V2Ag (Fmmm)

V2Ag was modelled from V2Pd (Fmmm; itself a constructed crystal) by replacing Pd by Ag.

Method
PBEsol: plane-wave DFT, gave the structure
HSE06: hybrid DFT, relaxed for itself

Computing times, on virtual CPUs of a shared AMD EPYC server
Method | k-points | One run
PBEsol | 14×14×14 | 38 s on 1 CPU
r2SCAN+SOC | 14×14×14 | 72 s on 2 CPUs
HSE12s | 11×11×11 | 32 s on 6 CPUs
HSE06 | 11×11×11 | 27 s on 6 CPUs
One run is the wall time to compute the 3-atom cell from scratch, at fixed geometry with those k-points, plus any analysis of its bands, orbitals and charges, which differs between methods.

The plasma energy is the unscreened one, from the bands' slopes on the Fermi surface, which was sampled on a fine grid of its own, and not on the k-mesh. It is not the plasmon's energy, which is shifted by transitions between bands. Among metals that have been measured, Drude fits to optical data mostly come within 10% of such values for simple and noble metals. They are up to about 40% lower for transition metals and their compounds, and lower still for strongly correlated ones. The mean over directions is a root mean square. The resistivity is only the part that phonons cause in a perfect, ordered crystal, by the Boltzmann equation with harmonic phonons and no thermal expansion. In tests, half of 74 compounds measured 1.1 to 2 times r2SCAN's value, or 1.2 to 2.1 times PBEsol's, in part from their defects. A quarter measured more, carbides often several times as much, and a few about a third less than was computed. The mean over directions is the inverse of the mean conductivity, and is near a polycrystal's value. HSE06 tends to make a metal's bands too wide and its moments too large, so a GGA is often nearer to measurement.

Properties
Property | PBEsol | HSE06
Formation energy (eV/atom) | 0.159 | 0.191
Volume per atom (Å³) | 14.24 | 14.60
Resistivity from phonons at 300 K (mean over directions), in μΩ cm | 29.6 | n/a
Drude plasma energy (mean over directions), in eV | 4.44 | n/a

It has no band gap in PBEsol, and the states at the Fermi level are mainly V d. It has none in HSE12s or HSE06 either.

Stability
At 0 K, PBEsol finds no imaginary vibration in a supercell of 375 atoms. In PBEsol it is unstable against its elements.

Structure
The crystal is orthorhombic (Fmmm). Its primitive cell in POSCAR format:
V2Ag
1.0
1.5525 2.1186 0
-1.5525 2.1186 0
1.5525 0 6.4962
V Ag
2 1
Direct
0.6772 0.3228 0.6457
0.3228 0.6772 0.3543
0 0 0